Relaxed structures from a DFT study of these cases:
- an O vacancy with added Se near the interface of amorphous Al2O3 on amorphous InGaZnO4
- an O vacancy near the interface of amorphous Al2O3 on amorphous InGaZnO4

They can include metastable forms and reference structures, such as a clean host or a free molecule. Learned potentials proposed many of the starting structures, and made any amorphous part.

A periodic cell (Al52Ga20In20O157SeZn20), relaxed in r2SCAN:
270
Lattice="11 0 0 0 11 0 0 0 25.6374" pbc="T T T"
O 0.288 9.901 0.244
Ga 8.297 3.709 0.313
O 7.58 9.459 0.263
In 2.576 3.954 0.49
Zn 6.915 0.227 0.677
Zn 3.557 0.542 0.698
O 5.725 7.168 0.682
Ga 5.707 5.285 1.087
O 8.974 5.294 1.078
In 3.598 7.504 1.1
O 1.404 7.7 1.149
In 9.424 9.081 1.088
O 5.861 3.218 1.185
In 10.948 6.126 1.157
O 3.852 5.375 1.337
O 3.103 2.214 1.64
O 9.081 2.64 1.63
Zn 10.991 2.888 1.645
O 3.368 9.805 1.608
O 0.408 0.961 1.752
Zn 1.49 9.637 1.824
O 0.924 4.479 2.188
O 5.833 0.286 2.357
Ga 5.833 2.11 2.585
O 9.681 7.506 2.554
O 8.831 10.549 2.555
O 6.434 5.554 2.875
Zn 8.477 5.77 2.936
Ga 10.402 0.301 3.128
O 4.364 7.707 3.104
Ga 2.901 2.045 3.434
Zn 8.885 2.852 3.536
O 0.442 9.717 3.488
In 4.343 9.899 3.477
O 1.134 6.725 3.745
O 7.178 2.076 3.853
O 4.645 2.707 3.903
Zn 5.036 4.712 3.998
Ga 1.381 4.88 3.969
Ga 10.792 7.964 3.968
O 2.986 0.394 4.183
In 7.464 10.936 4.233
O 1.668 3.017 4.327
O 9.372 4.543 4.261
Zn 2.95 7.137 4.316
In 6.113 7.347 4.289
O 10.105 1.447 4.533
O 6.086 9.417 4.492
O 3.25 5.197 4.586
O 7.988 6.932 5.043
Zn 1.65 10.209 4.98
O 3.041 8.885 5.117
Ga 5.799 2.442 5.508
O 6.237 4.254 5.547
Zn 0.141 2.877 5.589
O 8.802 10.112 5.649
O 10.731 8.138 5.767
O 0.869 4.872 5.903
O 6.713 0.959 6.035
In 8.32 5.015 5.972
O 5.126 6.855 6.124
In 2.82 4.052 6.379
O 4.203 2.358 6.578
In 9.817 0.511 6.744
Zn 0.363 6.53 6.705
In 8.744 8.25 6.654
O 0.895 10.764 6.677
In 4.009 8.383 6.903
Zn 2.813 0.929 6.986
O 1.534 2.462 7.071
O 9.735 2.63 7.053
O 4.244 10.494 7.301
Zn 5.695 5.44 7.387
O 9.481 6.292 7.377
O 1.88 7.676 7.519
Ga 0.865 9.236 7.73
O 7.465 4.496 7.831
O 7.051 8.841 7.813
In 6.486 10.884 7.763
O 4.05 4.545 8.017
O 8.473 0.475 8.432
O 10.153 9.026 8.396
Ga 4.443 2.755 8.513
In 8.097 2.636 8.591
O 6.095 1.934 8.675
In 0.243 3.001 8.653
Zn 8.594 5.598 9.023
O 4.272 8.426 9.027
O 3.36 1.247 9.179
O 2.013 9.808 9.2
Ga 3.945 10.335 9.183
O 5.98 6.159 9.323
O 10.927 1.086 9.41
Zn 2.386 7.819 9.513
O 9.559 3.916 9.627
O 1.853 3.744 9.728
In 6.337 8.214 9.671
O 5.721 10.467 9.905
Zn 1.608 0.486 10.002
Ga 9.993 8.094 9.992
O 0.544 7.147 10.145
O 8.377 7.176 10.196
O 4.582 3.425 10.398
Ga 4.783 5.281 10.368
In 9.366 0.312 10.499
Zn 6.078 1.456 10.62
O 3.218 6.428 10.637
O 8.002 1.872 10.722
In 1.364 5.418 10.873
Ga 2.924 2.845 11.052
O 9.819 9.436 11.314
O 2.044 1.348 11.636
In 9.252 3.284 11.773
O 3.333 9.281 11.815
O 0.11 4.229 11.938
Zn 7.483 6.424 11.907
Ga 4.195 7.505 11.999
O 5.908 8.439 11.969
O 7.634 4.555 12.091
O 5.275 5.926 12.08
O 5.032 1.176 12.196
Zn 5.022 10.269 12.268
O 2.661 4.128 12.403
O 10.072 1.24 12.523
Ga 0.876 1.098 13.028
Ga 9.828 8.804 13.091
O 8.265 7.72 13.221
Ga 2.243 9.015 13.325
Al 1.093 3.992 13.378
O 0.537 8 13.358
Zn 4.071 4.997 13.484
O 3.237 7.317 13.548
Ga 5.693 1.94 13.7
O 7.541 2.219 13.793
Al 7.262 4.121 13.799
O 5.499 3.747 13.868
Ga 6.666 8.434 13.853
O 1.32 10.579 13.891
O 6.218 10.204 14.047
O 1.139 2.465 14.19
Se 9.629 4.256 14.395
O 1.45 5.335 14.369
O 9.472 9.938 14.489
In 9.117 1.109 14.715
Al 0.735 6.877 14.774
O 7.151 5.562 14.941
O 3.086 9.282 15.063
O 5.627 7.656 15.247
O 5.178 1.398 15.41
O 4.015 5.721 15.391
Al 3.628 7.569 15.406
O 10.188 7.213 15.523
Al 1.848 10.384 15.681
Al 6.112 10.912 15.678
Al 8.637 6.312 15.767
O 2.949 3.391 15.851
Al 5.673 5.697 15.948
Al 2.317 5.085 16.045
O 1.955 7.01 16.026
Al 9.743 8.93 15.977
Al 1.278 2.494 16.066
O 7.774 0.254 16.209
O 10.43 1.873 16.224
O 8.107 8.129 16.2
O 2.117 0.966 16.3
Al 4.465 2.739 16.439
O 0.357 9.632 16.398
O 0.606 4.173 16.59
Al 9.797 3.525 16.782
O 5.665 4.047 16.77
O 5.499 9.751 16.823
Al 6.477 8.188 16.943
O 8.802 5.108 17.122
O 8.017 2.74 17.218
O 3.999 7.694 17.33
O 6.508 6.372 17.417
Al 7.224 4.256 17.607
O 2.646 10.122 17.683
Al 7.871 1.095 17.78
O 2.558 5.202 17.845
O 4.202 1.882 17.947
Al 4.154 9.337 17.879
Al 0.882 9.524 18.117
Al 2.542 0.997 18.174
O 1.425 2.449 18.171
Al 2.689 6.883 18.266
Al 1.111 4.285 18.468
O 10.142 3.394 18.603
O 1.318 7.916 18.632
O 10.116 9.023 18.618
O 6.448 0.511 18.661
O 6.784 8.502 18.708
O 9.303 0.756 18.762
O 0.8 0.124 18.93
Al 10.845 1.761 18.885
O 0.034 5.674 18.879
Al 7.167 6.758 19.135
O 7.419 4.671 19.325
Al 9.393 4.977 19.288
Al 10.639 7.364 19.305
O 8.889 6.758 19.395
Al 5.06 1.472 19.485
O 4.543 9.328 19.644
Al 9.458 10.252 19.698
Al 6.371 9.942 19.807
O 3.292 0.819 19.915
O 3.432 6.744 19.912
O 1.841 4.211 20.282
O 5.928 6.361 20.352
O 5.937 2.765 20.462
O 0.406 1.843 20.604
O 7.966 10.187 20.552
Al 4.815 7.726 20.733
Al 0.961 0.116 20.802
Al 6.117 4.593 20.778
O 5.537 0.321 20.902
O 2.055 9.69 20.895
O 9.743 4.653 21.006
Al 2.919 5.444 20.978
O 0.061 7.41 21.036
Al 3.741 10.416 20.986
O 10.411 10.318 21.144
Al 1.324 3.009 21.469
O 6.189 8.745 21.46
O 4.343 4.553 21.615
Al 6.561 1.626 21.819
Al 0.051 5.728 21.848
Al 1.643 8.102 21.778
O 3.621 8.21 22.023
O 1.836 6.241 22.133
Al 7.57 9.582 22.161
O 8.229 2.299 22.255
O 7.155 4.823 22.305
Al 8.818 4.133 22.415
O 2.692 2.412 22.498
O 1.004 0.357 22.616
O 0.494 3.977 22.655
O 3.859 10.892 22.796
Al 4.126 3.36 22.912
Al 10.587 10.176 22.924
O 6.977 0.077 23.038
O 9.031 9.039 23.034
O 5.594 2.384 23.135
O 9.806 5.89 23.159
Al 2.469 0.828 23.338
O 0.734 8.766 23.298
O 5.014 6.4 23.649
Al 4.151 7.879 23.647
Al 6.572 5.733 23.718
Al 9.287 7.424 23.793
Al 5.342 10.799 23.766
Al 8.675 1.666 23.871
O 9.975 0.494 24.218
O 9.303 3.494 24.194
O 7.582 7.128 24.213
Al 0.084 3.938 24.329
O 5.376 9.092 24.269
O 4.052 3.471 24.686
O 2.843 8.041 24.79
O 2.152 0.551 25.008
Al 5.708 2.642 25.021
Al 1.054 8.362 25.031
O 6.695 4.574 25.097
O 5.194 0.798 25.242
O 7.495 1.93 25.195
O 0.999 5.144 25.217
Al 6.577 8.197 25.221
O 10.257 7.65 25.274
O 0.56 2.577 25.353
Al 0.434 0.741 25.511

A periodic cell (Al52Ga20In20O157SeZn20, charge +1, net moment 1 μB), relaxed in r2SCAN:
270
Lattice="11 0 0 0 11 0 0 0 25.6374" pbc="T T T"
O 0.262 9.901 0.231
Ga 8.289 3.699 0.309
O 7.552 9.459 0.258
In 2.558 3.949 0.508
Zn 6.915 0.229 0.709
Zn 3.541 0.546 0.703
O 5.693 7.175 0.685
Ga 5.692 5.289 1.079
O 8.956 5.29 1.059
In 10.927 6.122 1.134
In 3.571 7.496 1.123
In 9.398 9.078 1.066
O 5.839 3.22 1.186
O 1.383 7.704 1.154
O 3.837 5.369 1.358
O 9.082 2.641 1.635
O 0.394 0.957 1.748
O 3.1 2.195 1.684
Zn 10.993 2.893 1.658
O 3.314 9.867 1.698
Zn 1.441 9.64 1.816
O 0.921 4.501 2.173
O 5.819 0.289 2.408
O 9.646 7.501 2.531
O 8.771 10.575 2.503
Ga 5.785 2.123 2.586
O 6.417 5.574 2.867
Zn 8.448 5.771 2.906
Ga 10.343 0.312 3.093
O 4.333 7.723 3.121
Ga 2.88 2.054 3.476
Zn 8.871 2.883 3.532
O 0.373 9.717 3.465
In 4.27 9.914 3.551
O 7.15 2.128 3.845
O 1.116 6.729 3.765
O 4.624 2.722 3.926
Ga 10.743 7.944 3.95
Zn 5.014 4.732 3.977
Ga 1.357 4.887 3.974
O 9.382 4.577 4.241
In 7.399 10.942 4.185
O 1.582 3.022 4.263
Zn 2.938 7.128 4.342
In 6.091 7.372 4.297
O 2.946 0.472 4.435
O 10.066 1.45 4.512
O 3.232 5.184 4.598
O 6.011 9.444 4.56
O 7.966 6.964 5.048
Zn 1.51 10.117 5.004
O 2.988 8.899 5.125
Ga 5.878 2.504 5.487
O 6.255 4.326 5.529
Zn 0.179 2.864 5.599
O 8.753 10.081 5.563
O 10.716 8.147 5.745
O 0.891 4.885 5.948
O 6.777 1.004 6.025
In 8.35 5.056 5.958
O 5.065 6.885 6.113
In 2.845 4.116 6.441
Zn 2.957 0.948 6.529
In 9.75 0.523 6.604
O 4.292 2.437 6.584
In 8.746 8.266 6.649
Zn 0.384 6.572 6.708
O 0.778 10.761 6.662
In 3.981 8.426 6.917
O 1.64 2.417 7.015
O 9.803 2.62 7.045
Zn 5.728 5.472 7.341
O 4.234 10.568 7.289
O 9.495 6.319 7.371
O 1.861 7.744 7.545
In 6.507 10.905 7.734
O 7.505 4.489 7.812
O 7.064 8.869 7.802
Ga 0.843 9.308 7.792
O 4.101 4.584 8.062
O 8.52 0.476 8.382
Ga 4.501 2.758 8.505
O 10.143 9.021 8.458
O 6.156 1.933 8.648
In 8.155 2.637 8.569
In 0.326 2.933 8.613
Zn 8.632 5.592 9.004
O 4.269 8.496 9.028
O 6.014 6.219 9.248
O 2.026 9.866 9.211
Ga 3.956 10.423 9.167
O 3.469 1.324 9.4
Zn 2.395 7.873 9.544
O 10.954 1.134 9.56
O 9.625 3.905 9.606
O 1.932 3.697 9.686
In 6.345 8.255 9.658
O 5.761 10.489 9.873
Ga 10.015 8.043 10.025
Zn 1.627 0.477 10.097
O 0.587 7.127 10.177
O 8.398 7.133 10.219
Ga 4.804 5.306 10.257
In 9.343 0.229 10.419
O 4.708 3.457 10.377
Zn 6.108 1.459 10.595
O 3.263 6.435 10.613
O 8.045 1.847 10.71
In 1.425 5.363 10.806
Ga 3.061 2.743 10.981
O 9.826 9.409 11.33
O 2.07 1.355 11.71
In 9.38 3.202 11.707
O 3.32 9.273 11.815
O 0.213 4.165 11.932
Zn 7.475 6.4 11.899
O 5.393 5.948 11.985
Ga 4.239 7.516 11.959
O 5.91 8.494 11.96
O 5.068 1.195 12.19
O 2.799 4.088 12.331
O 7.909 4.573 12.289
Zn 4.992 10.291 12.272
O 10.053 1.225 12.59
Ga 0.867 1.073 13.053
Ga 9.828 8.769 13.104
O 8.255 7.702 13.23
Al 1.291 3.94 13.302
Ga 2.238 8.978 13.321
Zn 4.141 5.059 13.418
O 0.541 7.958 13.357
O 3.308 7.277 13.517
Ga 5.703 1.945 13.707
O 5.521 3.763 13.827
Ga 6.668 8.451 13.836
O 7.562 2.247 13.886
Al 7.272 4.078 13.875
O 1.306 10.542 13.898
O 6.214 10.218 14.053
O 1.132 2.469 14.186
O 1.504 5.296 14.324
Se 9.753 4.388 14.396
O 9.465 9.89 14.51
In 9.105 1.025 14.694
Al 0.722 6.819 14.755
O 7.205 5.511 14.988
O 3.089 9.253 15.043
O 5.661 7.633 15.242
O 5.165 1.404 15.407
O 4.043 5.703 15.377
Al 3.644 7.549 15.391
O 10.212 7.205 15.565
Al 1.855 10.361 15.683
Al 6.093 10.911 15.689
Al 8.657 6.319 15.836
O 2.926 3.381 15.854
Al 1.245 2.489 16.047
Al 2.352 5.085 16.01
Al 5.691 5.69 15.952
O 1.965 6.98 15.979
Al 9.76 8.911 16.014
O 7.756 0.241 16.217
O 10.368 1.902 16.154
O 8.128 8.109 16.248
O 2.078 0.958 16.292
Al 4.444 2.733 16.447
O 0.362 9.632 16.407
O 0.52 4.163 16.526
Al 9.74 3.483 16.848
O 5.652 4.036 16.771
O 5.487 9.731 16.817
Al 6.484 8.182 16.95
O 7.994 2.734 17.244
O 8.795 5.08 17.156
O 3.987 7.673 17.321
O 6.51 6.357 17.428
Al 7.194 4.253 17.635
O 2.646 10.115 17.664
Al 7.853 1.078 17.789
O 2.511 5.187 17.816
O 4.177 1.875 17.947
Al 4.146 9.316 17.881
O 1.387 2.458 18.139
Al 0.884 9.52 18.121
Al 2.518 0.991 18.167
Al 2.68 6.864 18.266
Al 1.085 4.283 18.482
O 10.13 3.378 18.632
O 1.31 7.901 18.614
O 10.112 9.02 18.611
O 6.425 0.503 18.659
O 6.766 8.495 18.714
O 9.3 0.744 18.754
O 0.808 0.127 18.926
Al 10.837 1.749 18.916
O 0.01 5.666 18.869
Al 7.151 6.758 19.155
O 7.403 4.667 19.347
Al 9.37 4.978 19.303
Al 10.63 7.359 19.302
O 8.874 6.759 19.396
Al 5.037 1.467 19.49
O 4.524 9.317 19.646
Al 9.444 10.239 19.701
Al 6.351 9.934 19.817
O 3.269 0.815 19.915
O 3.418 6.725 19.906
O 1.831 4.202 20.276
O 5.909 6.355 20.363
O 5.913 2.76 20.465
O 0.409 1.834 20.614
O 7.951 10.185 20.552
Al 4.796 7.72 20.74
Al 0.962 0.106 20.808
Al 6.096 4.587 20.795
O 5.517 0.315 20.902
O 2.047 9.678 20.888
O 9.729 4.652 21.012
Al 2.904 5.436 20.987
O 0.053 7.403 21.029
Al 3.73 10.414 20.99
O 10.406 10.314 21.137
Al 1.319 3.007 21.477
O 6.173 8.744 21.458
O 4.325 4.548 21.629
Al 6.541 1.624 21.826
Al 1.631 8.095 21.78
Al 0.034 5.726 21.856
O 3.603 8.194 22.029
O 1.819 6.233 22.136
Al 7.553 9.581 22.165
O 8.209 2.3 22.257
O 7.137 4.821 22.313
Al 8.802 4.133 22.422
O 2.679 2.407 22.507
O 0.999 0.343 22.619
O 0.482 3.976 22.654
O 3.849 10.888 22.801
Al 4.108 3.357 22.929
Al 10.575 10.17 22.923
O 6.961 0.078 23.039
O 9.018 9.038 23.031
O 5.575 2.377 23.147
O 9.784 5.887 23.159
Al 2.459 0.821 23.345
O 0.723 8.758 23.295
Al 6.553 5.731 23.724
O 4.993 6.395 23.661
Al 4.133 7.876 23.657
Al 9.265 7.421 23.792
Al 5.33 10.8 23.779
Al 8.658 1.663 23.87
O 9.964 0.497 24.212
O 9.296 3.487 24.194
O 7.561 7.128 24.217
Al 0.078 3.934 24.329
O 5.358 9.091 24.265
O 4.031 3.458 24.704
O 2.835 8.06 24.812
O 2.14 0.545 25.015
Al 5.695 2.638 25.031
Al 1.039 8.363 25.029
O 6.677 4.571 25.1
O 7.484 1.93 25.203
O 0.994 5.147 25.205
Al 6.551 8.195 25.221
O 5.187 0.79 25.265
O 10.242 7.648 25.266
O 0.561 2.579 25.36
Al 0.418 0.744 25.507

A periodic cell (Al52Ga20In20O157SeZn20), relaxed in r2SCAN:
270
Lattice="11 0 0 0 11 0 0 0 25.6374" pbc="T T T"
Ga 8.311 3.746 0.338
O 7.605 9.485 0.255
O 0.308 9.93 0.264
In 2.592 3.957 0.501
Zn 6.952 0.249 0.708
Zn 3.587 0.545 0.698
O 5.733 7.183 0.664
Ga 5.717 5.298 1.093
O 8.99 5.329 1.093
In 3.607 7.517 1.092
O 1.423 7.726 1.146
In 9.443 9.109 1.094
O 5.891 3.232 1.195
In 10.971 6.153 1.176
O 3.862 5.388 1.332
O 3.118 2.216 1.637
O 9.097 2.661 1.633
O 3.383 9.809 1.597
Zn 0 2.899 1.671
O 0.427 0.978 1.773
Zn 1.508 9.655 1.848
O 0.943 4.484 2.184
O 5.824 0.301 2.349
O 9.678 7.535 2.546
O 8.825 10.588 2.536
Ga 5.83 2.122 2.598
O 6.419 5.556 2.879
Zn 8.471 5.805 2.952
Ga 10.398 0.317 3.139
O 4.348 7.704 3.095
Ga 2.876 2.041 3.43
Zn 8.878 2.856 3.541
O 0.43 9.726 3.488
In 4.345 9.897 3.477
O 1.101 6.717 3.714
O 7.177 2.081 3.858
O 4.619 2.703 3.901
Zn 5 4.714 3.99
Ga 1.355 4.868 3.975
Ga 10.782 7.975 3.97
O 2.971 0.378 4.148
In 7.457 10.955 4.243
O 1.637 2.998 4.332
O 9.352 4.553 4.256
Zn 2.92 7.125 4.283
In 6.083 7.342 4.29
O 10.095 1.461 4.537
O 6.098 9.41 4.458
O 3.213 5.187 4.592
O 7.964 6.918 5.013
Zn 1.653 10.207 4.977
O 3.014 8.858 5.103
Ga 5.706 2.435 5.532
O 6.172 4.241 5.548
Zn 0.101 2.891 5.617
O 8.812 10.135 5.631
O 10.696 8.13 5.765
O 0.825 4.872 5.88
O 6.604 0.938 6.018
In 8.277 4.995 5.958
O 5.074 6.814 6.099
In 2.768 4.054 6.399
O 4.115 2.354 6.591
In 8.691 8.263 6.621
Zn 0.283 6.502 6.706
O 0.897 10.751 6.673
In 9.821 0.522 6.773
In 3.931 8.305 6.909
Zn 2.728 0.909 7.022
O 9.673 2.643 7.047
O 1.467 2.51 7.121
O 4.186 10.398 7.299
Zn 5.634 5.378 7.355
O 9.408 6.286 7.357
O 1.804 7.619 7.506
Ga 0.811 9.201 7.707
In 6.357 10.855 7.744
O 7.407 4.457 7.799
O 6.967 8.817 7.755
O 3.978 4.511 8.086
O 8.367 0.426 8.353
O 10.086 8.996 8.354
In 8.014 2.592 8.534
Ga 4.304 2.687 8.587
O 5.986 1.914 8.692
In 0.204 3.061 8.715
O 3.237 1.135 9.047
Zn 8.528 5.549 8.992
O 4.156 8.322 9.041
O 10.848 1.05 9.235
O 1.897 9.719 9.221
Ga 3.823 10.224 9.183
O 5.845 6.101 9.255
Zn 2.205 7.656 9.505
O 9.472 3.904 9.614
In 6.252 8.141 9.594
Zn 1.522 0.482 9.923
O 1.712 3.905 9.861
Ga 9.885 7.997 9.913
O 5.609 10.402 9.898
O 0.365 6.975 10.135
O 8.238 7.129 10.117
Ga 4.536 5.239 10.202
In 9.31 0.214 10.344
O 4.36 3.38 10.452
Zn 6.007 1.424 10.63
O 7.94 1.794 10.608
O 3.033 6.353 10.692
Ga 2.671 2.958 11.216
O 9.695 9.353 11.186
In 1.068 5.392 11.293
O 1.99 1.298 11.557
In 9.194 3.128 11.674
O 3.292 9.244 11.739
Zn 7.35 6.38 11.827
O 5.237 5.871 11.931
Ga 4.127 7.458 11.889
O 5.849 8.394 11.924
O 0.154 3.519 12.004
O 4.843 1.128 12.125
O 7.781 4.572 12.148
Zn 4.985 10.231 12.115
O 9.991 0.938 12.368
O 2.541 4.118 12.685
Ga 0.787 1.078 12.928
Ga 9.767 8.795 12.959
O 8.227 7.703 13.124
O 0.478 5.633 13.301
O 0.508 8.207 13.335
Ga 2.245 9.051 13.281
O 7.313 2.059 13.373
Zn 4.107 5.002 13.383
O 3.255 7.29 13.481
Ga 5.497 1.943 13.593
Al 0.837 3.929 13.699
Al 7.262 4.032 13.746
Ga 6.637 8.415 13.742
O 5.504 3.766 13.905
O 1.423 10.636 13.858
O 6.267 10.189 13.991
O 1.128 2.267 14.225
In 8.826 0.907 14.327
O 9.437 9.883 14.414
Al 0.624 6.833 14.514
Se 9.421 3.417 14.551
O 7.324 5.536 14.883
O 3.094 9.239 15.049
O 5.717 7.618 15.217
O 5.2 1.377 15.349
Al 3.602 7.52 15.315
O 4.109 5.711 15.35
O 10.151 7.142 15.427
O 0.946 4.317 15.59
O 1.943 6.774 15.649
Al 1.893 10.425 15.613
Al 6.099 10.883 15.614
Al 5.793 5.698 15.832
O 3.139 3.359 15.866
Al 8.594 6.39 15.907
Al 9.831 8.903 15.865
Al 1.421 2.509 16.019
O 7.748 0.304 16.14
Al 2.52 5.04 16.062
O 2.226 0.966 16.328
O 8.204 8.189 16.28
Al 4.624 2.711 16.431
O 0.408 9.621 16.351
O 10.723 1.956 16.715
O 5.768 4.072 16.729
O 5.521 9.716 16.781
Al 9.649 3.356 16.91
Al 6.545 8.21 16.913
O 8.874 5.051 17.087
O 6.658 6.368 17.337
O 3.936 7.643 17.283
O 8.002 2.72 17.417
Al 7.252 4.297 17.646
O 2.719 10.123 17.692
Al 7.894 1.019 17.771
O 2.488 5.222 17.836
O 4.352 1.879 17.941
Al 4.185 9.287 17.853
O 1.639 2.636 18.137
Al 0.959 9.566 18.078
Al 2.65 1.043 18.151
Al 2.735 6.867 18.358
Al 10.956 1.776 18.609
O 10.303 3.52 18.608
O 1.38 7.932 18.567
O 6.492 0.437 18.661
O 9.348 0.759 18.732
Al 1.213 4.297 18.738
O 6.784 8.478 18.693
O 10.231 9.078 18.67
O 0.91 0.199 18.846
O 0.137 5.726 18.933
Al 7.227 6.768 19.138
O 7.487 4.744 19.342
Al 9.482 5.038 19.308
O 8.964 6.805 19.334
Al 10.721 7.428 19.313
Al 5.146 1.465 19.492
O 4.575 9.311 19.639
Al 9.505 10.299 19.7
Al 6.408 9.925 19.809
O 3.369 0.853 19.901
O 3.468 6.723 19.968
O 5.962 6.374 20.336
O 1.909 4.262 20.421
O 0.487 1.92 20.461
O 6.015 2.781 20.462
O 8.012 10.156 20.538
Al 0.998 0.204 20.736
Al 6.171 4.612 20.805
Al 4.865 7.747 20.752
O 5.595 0.325 20.907
O 2.076 9.749 20.881
O 9.789 4.715 21.021
O 0.134 7.45 21.046
Al 3.774 10.441 20.971
Al 2.983 5.488 21.124
O 10.458 10.404 21.133
Al 1.328 2.981 21.52
O 6.235 8.748 21.465
O 4.415 4.569 21.661
Al 6.623 1.641 21.833
Al 1.679 8.177 21.808
Al 0.097 5.773 21.885
O 3.648 8.257 22.018
O 1.868 6.298 22.225
Al 7.614 9.6 22.163
O 8.283 2.335 22.276
O 7.206 4.858 22.319
Al 8.876 4.178 22.44
O 2.735 2.447 22.524
O 1.031 0.485 22.56
O 0.487 3.978 22.679
O 3.892 10.919 22.785
Al 4.179 3.362 22.938
Al 10.634 10.258 22.907
O 7.018 0.093 23.031
O 9.086 9.076 23.023
O 5.641 2.387 23.144
O 9.831 5.935 23.165
Al 2.503 0.85 23.335
O 0.789 8.871 23.305
O 5.045 6.442 23.606
Al 4.176 7.919 23.65
Al 6.598 5.765 23.728
Al 9.308 7.467 23.803
Al 5.378 10.832 23.762
Al 8.722 1.712 23.896
O 10.025 0.537 24.219
O 9.332 3.533 24.226
O 7.604 7.167 24.213
O 5.4 9.125 24.266
Al 0.113 3.95 24.364
O 4.094 3.485 24.703
O 2.861 8.064 24.781
O 2.174 0.548 24.997
Al 5.742 2.649 25.041
Al 1.075 8.408 25.038
O 6.715 4.604 25.105
O 5.222 0.816 25.243
O 7.525 1.949 25.204
O 1.023 5.167 25.229
Al 6.594 8.228 25.227
O 10.291 7.685 25.267
O 0.604 2.593 25.376
Al 0.47 0.76 25.536
